Relaxed structures: Fm-3m Xe(110) on P4/ncc Sr3SiO5(110)

8 cells of Xe(110) on 2 of Sr3SiO5(110), with [1-12] along [1-1-1]; the film is strained by +4.2% and −4.6% in the plane and +0.2% along its normal. The learned potential PET-MAD placed the film on the substrate, for up to three pairs of terminations. DFT then relaxed up to 6 Å on each side of the interface, with the rest of the substrate held and the rest of the film rigid, and the same atoms of each slab alone.

The interface (O160Si32Sr96Xe72), relaxed in r2SCAN+rVV10:
360
Lattice="9.7616 10.7872 0 -9.7616 10.7872 0 0 0 53.76" pbc="T T F"
Sr -4.685 8.151 6.793
Sr 5.077 8.151 6.793
O -2.642 8.698 7.184
O 7.12 8.698 7.184
O -2.664 13.621 7.325
O 7.098 13.621 7.325
Sr -1.991 10.98 7.474
Sr 7.771 10.98 7.474
Sr -2.125 5.139 7.63
Sr -2.125 15.926 7.63
Sr -4.806 13.401 7.963
Sr 4.956 13.401 7.963
O -4.486 6.203 8.199
O 5.276 6.203 8.199
O -5.44 9.67 8.393
O 4.321 9.67 8.393
O 0.051 0.911 8.499
O 0.006 4.439 8.533
O 0.052 11.698 8.499
O 0.006 15.226 8.533
O -3.693 11.594 9.174
O 6.069 11.594 9.174
O 3.73 4.256 9.369
O 3.73 15.043 9.369
Si -4.817 5.325 9.563
Si -5.029 10.724 9.582
Si 4.733 10.724 9.582
Si -4.817 16.113 9.563
Sr 1.747 2.79 9.721
Sr -2.93 8.172 9.709
Sr 6.831 8.172 9.709
Sr 1.747 13.577 9.721
Sr -1.709 2.581 9.769
O -3.518 4.34 9.846
Si -0.011 5.402 9.84
O -1.306 6.396 9.769
Si -9.655 10.788 9.845
Si 0.106 10.788 9.845
Sr -1.709 13.368 9.769
O -3.518 15.127 9.846
Si -0.011 16.189 9.84
O -1.306 17.183 9.769
Sr -6.822 8.051 9.864
Sr 2.94 8.051 9.864
O -6.141 11.897 9.861
O 3.62 11.897 9.861
O -8.472 9.719 10.028
O 1.29 9.719 10.028
O -1.326 10.006 10.035
O 8.436 10.006 10.035
O 1.313 6.277 10.153
O 1.314 17.064 10.153
O -5.059 6.388 10.778
O 4.702 6.388 10.778
O -4.756 9.794 10.904
O 5.005 9.794 10.904
O 0.271 1.13 11.031
O 0.271 11.917 11.031
O -0.244 4.33 11.069
O -0.244 15.117 11.069
Sr -0.017 8.091 11.499
Sr -4.909 13.493 11.52
Sr 4.853 13.493 11.52
Sr -0.017 18.878 11.499
O 2.456 3 12.143
Sr -2.421 5.355 12.097
Sr -7.339 10.835 12.12
Sr 2.423 10.835 12.12
O -2.488 13.153 12.124
O 7.274 13.153 12.124
O 2.456 13.787 12.143
Sr -2.421 16.142 12.097
Sr 2.447 5.46 12.228
O -2.479 7.873 12.175
O -7.256 8.277 12.229
O 2.506 8.277 12.229
Sr -2.477 10.704 12.21
Sr 7.285 10.704 12.21
Sr 2.447 16.248 12.228
O -2.479 18.66 12.175
Sr 0 2.697 12.793
Sr -4.881 8.09 12.793
Sr 4.881 8.09 12.793
Sr 0 13.484 12.793
O 0.248 6.388 13.33
O -0.248 9.792 13.33
O -5.129 11.782 13.33
O 4.632 11.782 13.33
O -4.632 15.186 13.33
O 5.129 15.186 13.33
O 0.248 17.176 13.33
O -0.248 20.579 13.33
O -1.273 4.399 14.355
O 3.607 6.388 14.355
O -3.607 9.792 14.355
O 6.154 9.792 14.355
O -8.488 11.782 14.355
O 1.273 11.782 14.355
O -1.274 15.186 14.355
O 3.607 17.176 14.355
Si 0 0 14.603
Si -4.881 5.394 14.603
Si 0 5.394 14.603
Si 4.881 5.394 14.603
Sr -1.81 8.09 14.603
Sr 1.81 8.09 14.603
Si -4.881 10.787 14.603
Si 0 10.787 14.603
Si 4.881 10.787 14.603
Sr -6.69 13.484 14.603
Sr -3.071 13.484 14.603
Sr 3.071 13.484 14.603
Sr 6.69 13.484 14.603
Si 0 16.181 14.603
Sr -1.81 18.878 14.603
Sr 1.81 18.878 14.603
O 1.274 4.399 14.852
O -3.607 6.388 14.852
O -6.154 9.792 14.852
O 3.607 9.792 14.852
O -1.273 11.782 14.852
O 8.488 11.782 14.852
O 1.274 15.186 14.852
O -3.607 17.176 14.852
O -0.248 6.388 15.877
O 0.248 9.792 15.877
O -4.632 11.782 15.877
O 5.129 11.782 15.877
O -5.129 15.186 15.877
O 4.632 15.186 15.877
O -0.248 17.176 15.877
O 0.248 20.579 15.877
Sr 0 2.697 16.413
Sr -4.881 8.09 16.413
Sr 4.881 8.09 16.413
Sr 0 13.484 16.413
O -2.44 2.979 17.044
Sr 2.44 5.318 17.044
Sr -2.44 5.469 17.044
O 2.44 7.809 17.044
O -2.44 8.372 17.044
O 7.321 8.372 17.044
Sr -7.321 10.712 17.044
Sr 2.44 10.712 17.044
Sr -2.44 10.862 17.044
Sr 7.321 10.862 17.044
O -7.321 13.202 17.044
O 2.44 13.202 17.044
O -2.44 13.766 17.044
Sr 2.44 16.105 17.044
Sr -2.44 16.256 17.044
O 2.44 18.596 17.044
Sr 0 8.09 17.674
Sr -4.881 13.484 17.674
Sr 4.881 13.484 17.674
Sr 0 18.878 17.674
O -0.248 0.995 18.21
O 0.248 4.399 18.21
O -4.632 6.388 18.21
O 5.129 6.388 18.21
O -5.129 9.792 18.21
O 4.632 9.792 18.21
O -0.248 11.782 18.21
O 0.248 15.186 18.21
O 3.607 4.399 19.235
O -1.274 6.388 19.235
O -8.488 9.792 19.235
O 1.274 9.792 19.235
O -3.607 11.782 19.235
O 6.154 11.782 19.235
O 3.607 15.186 19.235
O -1.274 17.176 19.235
Si 0 0 19.484
Sr -1.81 2.697 19.484
Sr 1.81 2.697 19.484
Si -4.881 5.394 19.484
Si 0 5.394 19.484
Si 4.881 5.394 19.484
Sr -6.69 8.09 19.484
Sr -3.071 8.09 19.484
Sr 3.071 8.09 19.484
Sr 6.69 8.09 19.484
Si -4.881 10.787 19.484
Si 0 10.787 19.484
Si 4.881 10.787 19.484
Sr -1.81 13.484 19.484
Sr 1.81 13.484 19.484
Si 0 16.181 19.484
O -3.607 4.399 19.732
O 1.274 6.388 19.732
O -1.274 9.792 19.732
O 8.488 9.792 19.732
O -6.154 11.782 19.732
O 3.607 11.782 19.732
O -3.607 15.186 19.732
O 1.274 17.176 19.732
O 0.248 0.995 20.757
O -0.248 4.399 20.757
O -5.129 6.388 20.757
O 4.632 6.388 20.757
O -4.632 9.792 20.757
O 5.129 9.792 20.757
O 0.248 11.782 20.757
O -0.248 15.186 20.757
Sr -4.882 13.489 21.232
Sr 4.882 13.488 21.238
Sr 0.02 8.113 21.307
Sr 0.019 18.896 21.313
O 2.413 3 21.945
Sr 2.416 5.481 21.888
O -2.373 7.916 21.864
O -7.351 8.299 21.922
O 2.412 8.303 21.921
Sr -2.442 10.715 21.857
Sr 7.317 10.713 21.86
O -2.426 13.205 21.928
O 7.335 13.2 21.929
Sr 2.419 16.269 21.886
O -2.377 18.698 21.869
Sr -2.462 5.352 21.954
Sr -7.274 10.831 21.978
Sr 2.486 10.841 21.987
O 2.411 13.786 21.953
Sr -2.46 16.142 21.954
Sr -0.013 2.689 22.553
Sr -4.889 8.089 22.601
Sr 4.87 8.093 22.603
Sr -0.014 13.481 22.555
O -5.07 11.859 23.015
O 4.688 11.864 23.025
O -4.647 15.066 23.038
O 5.123 15.063 23.043
O 0.101 6.408 23.167
O 0.12 17.175 23.159
O -0.163 9.8 23.28
O -0.186 20.582 23.274
O -3.545 9.89 23.956
O 6.206 9.894 23.965
O 3.555 6.2 24.079
O -3.58 6.452 24.074
O 3.559 16.98 24.076
O -3.583 17.234 24.08
O -1.271 4.296 24.218
Si -4.776 5.391 24.246
Sr -1.903 8.103 24.215
Si -4.865 10.781 24.243
O -8.399 11.817 24.23
O -1.262 15.084 24.235
Si -4.783 16.177 24.243
Sr -1.914 18.902 24.224
O -6.172 9.796 24.286
O 3.576 9.809 24.295
Si 4.888 10.787 24.26
O 1.357 11.841 24.256
Sr -3.136 13.392 24.29
Sr 6.622 13.385 24.3
Sr -6.583 13.595 24.301
Sr 3.182 13.596 24.313
Sr 1.921 8.054 24.367
Sr 1.929 18.812 24.378
Si 0.049 0.058 24.498
Si -0.125 5.439 24.464
Si 0.051 10.855 24.508
Si -0.119 16.234 24.476
O -1.162 11.929 24.675
O 8.609 11.93 24.678
O 1.215 4.526 24.757
O 1.219 15.333 24.811
O -4.871 11.74 25.558
O 4.883 11.749 25.573
O -4.863 15.258 25.585
O 4.912 15.26 25.587
O -0.434 6.464 25.71
O -0.445 17.291 25.689
O 0.365 9.958 25.862
O 0.369 20.734 25.852
Sr 0.058 2.787 26.066
Sr 0.073 13.568 26.074
Sr -7.055 11.038 26.369
Sr 2.718 11.037 26.424
Sr 2.821 5.291 26.493
Sr 2.855 16.04 26.545
O 2.189 2.553 26.751
O 2.201 13.353 26.791
O 2.268 7.573 26.891
O 2.267 18.326 26.907
Sr 0.192 8.052 27.316
Sr 0.201 18.835 27.329
Xe -3.509 8.96 27.555
Xe -3.409 17.649 27.747
Xe -3.064 13.391 27.99
Xe 6.746 13.932 28.091
Xe 4.8 10.347 29.366
Xe 0.334 15.694 29.383
Xe 3.026 3.951 29.832
Xe -7.464 10.353 29.769
Xe 0.285 10.87 29.76
Xe -0.838 6.246 30.316
Xe -5.179 7.125 31.176
Xe -1.336 19.485 31.15
Xe 3.432 13.787 31.374
Xe -0.46 2.077 31.554
Xe -3.848 11.343 31.578
Xe -3.074 15.664 31.766
Xe 3.03 7.588 32.319
Xe 5.701 11.098 33.648
Xe -0.26 12.714 33.604
Xe 0.956 16.734 33.575
Xe -1.459 8.615 33.71
Xe -2.903 4.54 33.76
Xe -7.626 9.97 33.802
Xe -6.451 14.029 33.829
Xe -0.344 1.843 35.864
Xe 0.877 5.889 35.864
Xe -5.224 7.237 35.864
Xe 2.097 9.934 35.864
Xe -4.004 11.282 35.864
Xe 3.317 13.979 35.864
Xe -2.784 15.327 35.864
Xe -1.564 19.373 35.864
Xe -2.784 4.54 38.033
Xe 4.537 7.237 38.033
Xe -1.564 8.585 38.033
Xe -7.665 9.934 38.033
Xe 5.757 11.282 38.033
Xe -0.344 12.631 38.033
Xe -6.445 13.979 38.033
Xe 0.877 16.676 38.033
Xe -0.344 1.843 40.202
Xe 0.877 5.889 40.202
Xe -5.224 7.237 40.202
Xe 2.097 9.934 40.202
Xe -4.004 11.282 40.202
Xe 3.317 13.979 40.202
Xe -2.784 15.327 40.202
Xe -1.564 19.373 40.202
Xe -2.753 4.58 42.412
Xe 4.568 7.277 42.412
Xe -1.533 8.625 42.412
Xe -7.634 9.974 42.412
Xe 5.788 11.322 42.412
Xe -0.313 12.67 42.412
Xe -6.414 14.019 42.412
Xe 0.907 16.715 42.412
Xe -0.319 1.871 44.608
Xe 0.901 5.916 44.608
Xe -5.2 7.265 44.608
Xe 2.121 9.961 44.608
Xe -3.98 11.31 44.608
Xe 3.341 14.007 44.608
Xe -2.76 15.355 44.608
Xe -1.539 19.4 44.608
Xe -2.801 4.523 46.864
Xe 4.521 7.219 46.864
Xe -1.58 8.568 46.864
Xe -7.682 9.916 46.864
Xe 5.741 11.265 46.864
Xe -0.36 12.613 46.864
Xe -6.461 13.961 46.864
Xe 0.86 16.658 46.864

The strained slab of Fm-3m Xe(110) alone (Xe72), relaxed in r2SCAN+rVV10:
72
Lattice="9.7616 10.7872 0 -9.7616 10.7872 0 0 0 30.72" pbc="T T F"
Xe -2.784 4.559 6.535
Xe 4.538 7.247 6.517
Xe -1.561 8.603 6.533
Xe -7.668 9.958 6.524
Xe 5.756 11.297 6.528
Xe -0.344 12.655 6.527
Xe -6.437 13.994 6.533
Xe 0.884 16.698 6.553
Xe -0.344 1.853 8.785
Xe 0.876 5.893 8.786
Xe -5.222 7.257 8.791
Xe 2.101 9.94 8.78
Xe -4.003 11.297 8.78
Xe 3.332 13.993 8.787
Xe -2.795 15.338 8.793
Xe -1.573 19.384 8.784
Xe -2.773 4.549 10.993
Xe 4.54 7.25 10.986
Xe -1.562 8.595 10.983
Xe -7.659 9.95 10.986
Xe 5.767 11.29 10.994
Xe -0.333 12.636 10.987
Xe -6.424 13.995 11.002
Xe 0.875 16.685 10.985
Xe -0.329 1.852 13.203
Xe 0.891 5.897 13.203
Xe -5.21 7.245 13.203
Xe 2.111 9.942 13.203
Xe -3.99 11.29 13.203
Xe 3.331 13.987 13.203
Xe -2.77 15.335 13.203
Xe -1.55 19.381 13.203
Xe -2.77 4.548 15.373
Xe 4.551 7.245 15.373
Xe -1.55 8.594 15.373
Xe -7.651 9.942 15.373
Xe 5.772 11.29 15.373
Xe -0.329 12.639 15.373
Xe -6.43 13.987 15.373
Xe 0.891 16.684 15.373
Xe -0.329 1.852 17.542
Xe 0.891 5.897 17.542
Xe -5.21 7.245 17.542
Xe 2.111 9.942 17.542
Xe -3.99 11.29 17.542
Xe 3.331 13.987 17.542
Xe -2.77 15.335 17.542
Xe -1.55 19.381 17.542
Xe -2.739 4.588 19.752
Xe 4.582 7.285 19.752
Xe -1.519 8.633 19.752
Xe -7.62 9.982 19.752
Xe 5.802 11.33 19.752
Xe -0.299 12.679 19.752
Xe -6.4 14.027 19.752
Xe 0.922 16.724 19.752
Xe -0.305 1.879 21.948
Xe 0.915 5.924 21.948
Xe -5.186 7.273 21.948
Xe 2.135 9.97 21.948
Xe -3.966 11.318 21.948
Xe 3.356 14.015 21.948
Xe -2.745 15.363 21.948
Xe -1.525 19.408 21.948
Xe -2.786 4.531 24.203
Xe 4.535 7.228 24.203
Xe -1.566 8.576 24.203
Xe -7.667 9.924 24.203
Xe 5.755 11.273 24.203
Xe -0.346 12.621 24.203
Xe -6.447 13.97 24.203
Xe 0.874 16.666 24.203

The interface (O160Si32Sr96Xe72), relaxed in r2SCAN+rVV10:
360
Lattice="9.7616 10.7872 0 -9.7616 10.7872 0 0 0 53.76" pbc="T T F"
O -1.937 8.396 7.239
O -2.939 13.704 7.249
O 6.823 13.704 7.249
O -1.937 19.183 7.239
Sr -2.481 5.255 7.424
Sr -2.395 10.729 7.417
Sr 7.367 10.729 7.417
Sr -2.481 16.043 7.424
Sr 0.114 7.836 7.747
Sr -5.012 13.192 7.749
Sr 4.749 13.192 7.749
Sr 0.114 18.623 7.747
O -0.1 4.803 8.07
O -4.791 10.264 8.05
O 4.971 10.264 8.05
O -0.1 15.59 8.07
O -0.273 0.909 8.266
O -4.587 6.287 8.252
O 5.175 6.287 8.252
O -0.273 11.696 8.266
O 1.08 9.508 9.293
O -5.956 14.895 9.28
O 3.806 14.895 9.28
O 1.08 20.295 9.293
Sr -1.787 2.668 9.489
Si 0.02 5.46 9.54
Sr -3.09 8.075 9.452
Sr 6.671 8.075 9.452
Si -0.009 10.717 9.53
Si -4.909 10.86 9.547
Si 4.853 10.86 9.547
Sr -1.787 13.456 9.489
Si -4.866 16.103 9.518
Si 4.896 16.103 9.518
Si 0.02 16.248 9.54
Si -0.009 21.505 9.53
Sr 1.767 2.731 9.627
O -1.212 6.54 9.634
Sr -6.653 8.113 9.627
Sr 3.108 8.113 9.627
Sr 1.767 13.518 9.627
O -1.212 17.327 9.634
O -3.669 11.926 9.682
O 6.092 11.926 9.682
O 1.353 6.383 9.767
O -6.238 11.785 9.787
O 3.524 11.785 9.787
O 1.353 17.17 9.767
O -3.464 4.517 9.868
O -1.411 9.922 9.878
O 8.35 9.922 9.878
O -3.464 15.304 9.868
O -0.079 4.288 10.674
O -4.816 9.66 10.65
O 4.945 9.66 10.65
O -0.079 15.076 10.674
O 0.391 0.925 10.778
O -5.273 6.309 10.765
O 4.489 6.309 10.765
O 0.391 11.712 10.778
Sr -0.04 8.127 11.339
Sr -4.846 13.524 11.341
Sr 4.915 13.524 11.341
Sr -0.04 18.915 11.339
O 2.43 2.983 11.966
Sr -2.393 5.364 11.969
Sr 2.429 5.469 11.992
O -2.517 7.842 12.003
O -7.314 8.368 11.965
O 2.448 8.368 11.965
Sr -2.493 10.756 11.968
Sr 7.269 10.756 11.968
Sr -7.313 10.86 11.993
Sr 2.449 10.86 11.993
O -2.363 13.238 12.012
O 7.398 13.238 12.012
O 2.43 13.771 11.966
Sr -2.393 16.151 11.969
Sr 2.429 16.256 11.992
O -2.517 18.63 12.003
Sr 0 2.697 12.603
Sr -4.881 8.09 12.603
Sr 4.881 8.09 12.603
Sr 0 13.484 12.603
O 0.248 6.388 13.14
O -0.248 9.792 13.14
O -5.129 11.782 13.14
O 4.632 11.782 13.14
O -4.632 15.186 13.14
O 5.129 15.186 13.14
O 0.248 17.176 13.14
O -0.248 20.579 13.14
O -1.273 4.399 14.165
O 3.607 6.388 14.165
O -3.607 9.792 14.165
O 6.154 9.792 14.165
O -8.488 11.782 14.165
O 1.273 11.782 14.165
O -1.274 15.186 14.165
O 3.607 17.176 14.165
Si 0 0 14.413
Si -4.881 5.394 14.413
Si 0 5.394 14.413
Si 4.881 5.394 14.413
Sr -1.81 8.09 14.413
Sr 1.81 8.09 14.413
Si -4.881 10.787 14.413
Si 0 10.787 14.413
Si 4.881 10.787 14.413
Sr -6.69 13.484 14.413
Sr -3.071 13.484 14.413
Sr 3.071 13.484 14.413
Sr 6.69 13.484 14.413
Si 0 16.181 14.413
Sr -1.81 18.878 14.413
Sr 1.81 18.878 14.413
O 1.274 4.399 14.661
O -3.607 6.388 14.661
O -6.154 9.792 14.661
O 3.607 9.792 14.661
O -1.273 11.782 14.661
O 8.488 11.782 14.661
O 1.274 15.186 14.661
O -3.607 17.176 14.661
O -0.248 6.388 15.687
O 0.248 9.792 15.687
O -4.632 11.782 15.687
O 5.129 11.782 15.687
O -5.129 15.186 15.687
O 4.632 15.186 15.687
O -0.248 17.176 15.687
O 0.248 20.579 15.687
Sr 0 2.697 16.223
Sr -4.881 8.09 16.223
Sr 4.881 8.09 16.223
Sr 0 13.484 16.223
O -2.44 2.979 16.853
Sr 2.44 5.318 16.853
Sr -2.44 5.469 16.853
O 2.44 7.809 16.853
O -2.44 8.372 16.853
O 7.321 8.372 16.853
Sr -7.321 10.712 16.853
Sr 2.44 10.712 16.853
Sr -2.44 10.862 16.853
Sr 7.321 10.862 16.853
O -7.321 13.202 16.853
O 2.44 13.202 16.853
O -2.44 13.766 16.853
Sr 2.44 16.105 16.853
Sr -2.44 16.256 16.853
O 2.44 18.596 16.853
Sr 0 8.09 17.484
Sr -4.881 13.484 17.484
Sr 4.881 13.484 17.484
Sr 0 18.878 17.484
O -0.248 0.995 18.02
O 0.248 4.399 18.02
O -4.632 6.388 18.02
O 5.129 6.388 18.02
O -5.129 9.792 18.02
O 4.632 9.792 18.02
O -0.248 11.782 18.02
O 0.248 15.186 18.02
O 3.607 4.399 19.045
O -1.274 6.388 19.045
O -8.488 9.792 19.045
O 1.274 9.792 19.045
O -3.607 11.782 19.045
O 6.154 11.782 19.045
O 3.607 15.186 19.045
O -1.274 17.176 19.045
Si 0 0 19.294
Sr -1.81 2.697 19.294
Sr 1.81 2.697 19.294
Si -4.881 5.394 19.294
Si 0 5.394 19.294
Si 4.881 5.394 19.294
Sr -6.69 8.09 19.294
Sr -3.071 8.09 19.294
Sr 3.071 8.09 19.294
Sr 6.69 8.09 19.294
Si -4.881 10.787 19.294
Si 0 10.787 19.294
Si 4.881 10.787 19.294
Sr -1.81 13.484 19.294
Sr 1.81 13.484 19.294
Si 0 16.181 19.294
O -3.607 4.399 19.542
O 1.274 6.388 19.542
O -1.274 9.792 19.542
O 8.488 9.792 19.542
O -6.154 11.782 19.542
O 3.607 11.782 19.542
O -3.607 15.186 19.542
O 1.274 17.176 19.542
O 0.248 0.995 20.567
O -0.248 4.399 20.567
O -5.129 6.388 20.567
O 4.632 6.388 20.567
O -4.632 9.792 20.567
O 5.129 9.792 20.567
O 0.248 11.782 20.567
O -0.248 15.186 20.567
Sr -0.007 8.111 21.077
Sr -4.902 13.548 21.13
Sr 4.854 13.547 21.13
Sr -0.004 18.898 21.072
O 2.5 2.972 21.741
Sr -2.406 5.31 21.717
Sr 2.38 5.462 21.732
O -2.432 7.793 21.747
O -7.397 8.337 21.676
O 2.365 8.328 21.688
Sr -2.452 10.735 21.718
Sr 7.314 10.733 21.732
Sr -7.25 10.834 21.741
Sr 2.515 10.827 21.736
O -2.446 13.257 21.744
O 7.311 13.256 21.746
O 2.493 13.762 21.744
Sr -2.401 16.103 21.713
Sr 2.381 16.248 21.724
O -2.43 18.593 21.755
Sr 0.062 2.683 22.372
Sr 4.853 8.049 22.372
Sr -4.908 8.051 22.368
Sr 0.068 13.466 22.376
O 0.112 6.397 22.915
O -0.393 9.828 22.9
O 0.123 17.179 22.896
O -0.351 20.602 22.913
O 4.824 11.922 23.022
O -4.486 15.295 22.994
O 5.272 15.289 22.996
O -4.924 11.955 23.072
O 1.382 11.635 23.812
O -8.379 11.673 23.833
O 3.448 17.098 23.837
O 3.449 6.294 23.859
O -3.528 9.79 23.923
O -1.35 4.428 24.022
O -6.106 9.693 23.952
O 3.665 9.668 23.994
O 6.237 9.806 23.957
O -1.353 15.23 24.017
Si -0.002 0.054 24.148
Sr -1.748 8.027 24.08
Si -4.854 10.727 24.147
Si 4.9 10.737 24.143
Si -0.019 10.838 24.143
Sr -3.096 13.485 24.059
Sr 6.655 13.47 24.064
Sr -1.747 18.814 24.09
Sr 1.763 18.948 24.127
O 1.201 4.259 24.248
Si -0.017 5.362 24.181
Si -4.929 5.499 24.227
Si 4.847 5.497 24.237
Sr 1.755 8.131 24.151
Si -0.017 16.159 24.171
O -1.118 12.041 24.346
O 8.634 12.024 24.317
Sr -6.665 13.497 24.343
O 1.195 15.053 24.272
Sr 3.082 13.475 24.367
O -3.825 6.693 24.486
O 5.936 6.707 24.481
O 0.201 9.861 25.416
O 0.23 20.676 25.438
O 0.095 6.28 25.511
O -5.222 15.332 25.517
O 4.495 15.342 25.505
O 0.08 17.099 25.487
O 4.749 11.378 25.621
O -4.977 11.281 25.664
Sr -0.084 2.81 25.926
Sr 5.014 8.439 25.954
Sr -4.703 8.452 25.96
Sr -0.132 13.631 25.955
Sr 2.422 16.503 26.237
Sr 2.43 5.658 26.275
Sr -7.371 10.736 26.3
Sr 2.356 10.714 26.256
O -6.829 8.034 26.418
O 2.897 7.991 26.437
O 1.959 2.286 26.52
O 1.887 13.012 26.503
Xe -2.607 4.689 27.643
Xe 7.651 11.133 27.677
Xe -3.155 13.119 27.928
Xe -1.75 8.852 27.997
Xe 0.369 18.641 28.644
Xe -3.858 17.152 28.656
Xe 4.039 10.404 29.337
Xe 2.924 14.695 29.26
Xe -5.892 10.271 29.746
Xe 2.81 3.656 29.866
Xe 1.372 7.551 30.761
Xe 0.217 11.676 30.779
Xe -4.303 6.564 31.063
Xe 6.452 13.216 31.223
Xe -0.93 15.662 31.219
Xe 7.496 9.172 31.401
Xe -3.77 12.928 32.675
Xe 0.668 1.036 32.869
Xe 1.653 18.532 32.978
Xe 5.006 6.272 33.054
Xe -0.819 5.004 33.294
Xe -2.014 9.109 33.282
Xe 2.76 14.448 33.337
Xe 3.89 10.404 33.401
Xe 2.776 3.652 35.418
Xe -4.546 6.349 35.418
Xe 1.556 7.697 35.418
Xe 7.657 9.045 35.418
Xe -5.766 10.394 35.418
Xe 0.335 11.742 35.418
Xe 6.436 13.09 35.418
Xe -0.885 15.787 35.418
Xe 0.335 0.955 37.587
Xe -0.885 5 37.587
Xe 5.216 6.349 37.587
Xe -2.105 9.045 37.587
Xe 3.996 10.394 37.587
Xe -3.325 13.09 37.587
Xe 2.776 14.439 37.587
Xe 1.555 18.484 37.587
Xe 2.776 3.652 39.757
Xe -4.546 6.349 39.757
Xe 1.556 7.697 39.757
Xe 7.657 9.045 39.757
Xe -5.766 10.394 39.757
Xe 0.335 11.742 39.757
Xe 6.436 13.09 39.757
Xe -0.885 15.787 39.757
Xe 0.305 0.995 41.967
Xe -0.915 5.04 41.967
Xe 5.186 6.388 41.967
Xe -2.136 9.085 41.967
Xe 3.965 10.433 41.967
Xe -3.356 13.13 41.967
Xe 2.745 14.479 41.967
Xe 1.525 18.524 41.967
Xe 2.752 3.679 44.162
Xe -4.57 6.376 44.162
Xe 1.531 7.725 44.162
Xe 7.632 9.073 44.162
Xe -5.79 10.421 44.162
Xe 0.311 11.77 44.162
Xe 6.412 13.118 44.162
Xe -0.909 15.815 44.162
Xe 0.352 0.937 46.418
Xe -0.868 4.983 46.418
Xe 5.233 6.331 46.418
Xe -2.088 9.028 46.418
Xe 4.013 10.376 46.418
Xe -3.308 13.073 46.418
Xe 2.793 14.421 46.418
Xe 1.572 18.467 46.418
